Relaxed structures from a DFT study of Ge on Si's site next to a vacancy of C in SiC (P63mc); 4H polytype, on the C site with 4 Si at 1.89 Å and the Si site with 4 C at 1.89 to 1.90 Å

They can include metastable forms, forms that only their symmetry keeps from distorting, and reference structures, such as a clean host or a free molecule. Many lattices were held, and may come from another functional. Learned potentials proposed many of the starting structures, and made any amorphous part.

A supercell with the defect (79 C, 1 Ge and 79 Si atoms, charge +2), relaxed in r2SCAN:
159
Lattice="-6.1558 10.6622 0 7.6948 -2.6655 -10.0772 -12.3116 -5.3311 0" pbc="T T T"
Si 0.006 -5.312 -10.067
Si -1.534 -2.663 -10.073
Si 1.541 -2.66 -10.074
Si -6.174 -0.008 -10.067
Si -3.059 -0.005 -10.068
Si 0.007 -0.003 -10.074
Si -7.71 2.653 -10.067
Si -1.531 2.654 -10.066
Si -3.083 5.342 -10.066
Si 3.069 5.325 -10.074
Si -4.623 2.661 -10.043
C -6.155 -5.33 -8.189
C -3.074 -5.331 -8.189
C -7.697 -2.662 -8.189
C -4.615 -2.663 -8.189
C -1.538 -2.665 -8.189
C 1.54 -2.665 -8.187
C 4.616 -2.668 -8.189
C -9.235 0 -8.188
C -6.157 0.002 -8.189
C -3.078 0.003 -8.19
C 0 0 -8.187
C 3.077 0.001 -8.188
C -10.773 2.663 -8.19
C -7.694 2.665 -8.188
C -4.624 2.662 -8.176
C -1.54 2.665 -8.184
C 1.537 2.666 -8.19
C -6.154 5.331 -8.189
C -3.079 5.332 -8.183
C -0.002 5.33 -8.19
Si -4.608 -6.226 -7.591
Si -3.074 -3.552 -7.561
Si 0.001 -3.551 -7.556
Si -6.157 -3.543 -7.591
Si -7.698 -0.886 -7.559
Si -4.616 -0.882 -7.562
Si -1.537 -0.888 -7.556
Si 1.536 -0.889 -7.558
Si 4.609 -0.893 -7.589
Si -9.234 1.774 -7.559
Si -3.077 1.777 -7.551
Si 0 1.776 -7.555
Si 3.073 1.78 -7.564
Si -7.689 4.441 -7.561
Si -4.617 4.445 -7.551
Si -1.539 4.442 -7.555
Si 1.536 4.442 -7.559
Si -3.081 7.109 -7.556
Si -0.001 7.103 -7.564
Si -6.16 1.775 -7.548
C -7.698 -6.221 -5.654
C -9.235 -3.552 -5.665
C -3.078 -3.553 -5.666
C -6.156 -3.541 -5.663
C -10.773 -0.888 -5.663
C -7.693 -0.888 -5.663
C -4.618 -0.881 -5.672
C -1.539 -0.888 -5.663
C 1.542 -0.886 -5.661
C -12.311 1.775 -5.665
C -9.233 1.779 -5.663
C -6.158 1.778 -5.66
C -3.079 1.777 -5.661
C -0.001 1.778 -5.661
C -10.761 4.437 -5.662
C -7.689 4.44 -5.671
C -4.616 4.444 -5.66
C -1.54 4.443 -5.662
C -6.154 7.109 -5.662
C -3.076 7.113 -5.659
Si -6.148 -5.326 -5.273
Si -7.709 -2.657 -5.052
Si -4.604 -2.646 -5.059
Si -10.774 2.65 -5.052
Si -9.211 5.334 -5.058
Si -1.534 -2.663 -5.041
Si -9.235 0 -5.044
Si -6.154 0.005 -5.039
Si -3.075 0.002 -5.041
Si -0.001 0.002 -5.042
Si 3.068 0.011 -5.049
Si -7.691 2.666 -5.039
Si -4.615 2.667 -5.038
Si -1.541 2.666 -5.039
Si 1.533 2.668 -5.043
Si -6.152 5.332 -5.039
Si -3.077 5.332 -5.04
Si -0.001 5.324 -5.043
Si -4.617 7.999 -5.038
Si -1.534 7.983 -5.048
C -9.214 -5.338 -3.157
C -10.772 -2.667 -3.151
C -7.682 -2.664 -3.158
C -4.642 -2.623 -3.184
C -12.312 0 -3.151
C -9.229 0.002 -3.153
C -6.157 0.009 -3.152
C -3.08 -0.004 -3.152
C 0.004 -0.005 -3.152
C -13.847 2.686 -3.155
C -10.767 2.674 -3.16
C -7.689 2.659 -3.151
C -4.614 2.669 -3.15
C -9.21 5.288 -3.183
C -6.158 5.33 -3.15
C -3.077 5.338 -3.15
C -7.7 7.992 -3.152
C -1.54 2.664 -3.15
C -4.615 7.998 -3.149
Si -10.786 -4.436 -2.512
Si -7.8 -4.37 -2.461
Si -12.316 -1.782 -2.518
Si -9.251 -1.77 -2.51
Si -3.072 -1.777 -2.516
Si -6.156 -1.749 -2.514
Si -13.85 0.873 -2.511
Si -10.774 0.868 -2.511
Si -7.688 0.892 -2.515
Si -4.613 0.893 -2.519
Si -1.539 0.887 -2.519
Si -12.302 3.426 -2.462
Si -15.399 3.548 -2.508
Si -9.21 3.537 -2.514
Si -6.151 3.553 -2.517
Si -3.076 3.554 -2.519
Ge -10.813 6.195 -2.527
Si -7.69 6.222 -2.515
Si -4.619 6.22 -2.517
Si -6.158 8.882 -2.517
C -10.772 -4.446 -0.625
C -12.309 -1.778 -0.624
C -9.231 -1.778 -0.624
C -6.155 -1.774 -0.626
C -13.85 0.889 -0.624
C -10.771 0.889 -0.623
C -7.693 0.888 -0.623
C -4.616 0.889 -0.624
C -1.539 0.885 -0.625
C -15.393 3.551 -0.622
C -12.312 3.555 -0.618
C -9.23 3.551 -0.626
C -6.155 3.553 -0.624
C -3.077 3.554 -0.624
C -13.849 6.217 -0.617
C -10.791 6.208 -0.568
C -7.702 6.216 -0.626
C -4.62 6.218 -0.623
C -9.239 8.879 -0.626
C -6.159 8.881 -0.624
Si -10.772 -2.666 -0.001
Si -12.31 -0.002 -0.001
Si -3.081 -0.002 -0.006
Si -4.617 2.666 -0.005
Si -1.539 2.663 -0.012
Si -6.159 5.328 0
Si -3.083 5.329 -0.004
Si -7.699 7.993 0
Si -6.16 10.656 -0.005
